Relaxed crystal structures

FrGeCl3 (R3m), relaxed in r2SCAN+rVV10:
{"group": "R3m", "cell": {"a": 7.635, "c": 9.348}, "sites": [["Fr", "3a", 0, 0, 0], ["Ge", "3a", 0, 0, 0.486], ["Cl", "9b", 0.1519, 0.8481, 0.3497]]}

CsPbCl3 (P4/mbm), relaxed in r2SCAN+rVV10:
{"group": "P4/mbm", "cell": {"a": 7.779, "c": 5.729}, "sites": [["Cs", "2c", 0, 0.5, 0.5], ["Pb", "2a", 0, 0, 0], ["Cl", "2b", 0, 0, 0.5], ["Cl", "4g", 0.1856, 0.6856, 0]]}

FrGeCl3 (Cmc21), relaxed in r2SCAN+rVV10:
{"group": "Cmc2_1", "cell": {"a": 7.639, "b": 7.617, "c": 10.81}, "sites": [["Fr", "4a", 0, 0.4989, 0.25], ["Ge", "4a", 0, 0.9882, 0.9924], ["Cl", "4a", 0, 0.9997, 0.7725], ["Cl", "8b", 0.2276, 0.7751, 0.0012]]}

NaGeCl3 (R3c), relaxed in r2SCAN+rVV10:
{"group": "R3c", "cell": {"a": 6.648, "c": 20.048}, "sites": [["Na", "6a", 0, 0, 0.312], ["Ge", "6a", 0, 0, 0.0058], ["Cl", "18b", 0.0053, 0.3151, 0.0655]]}
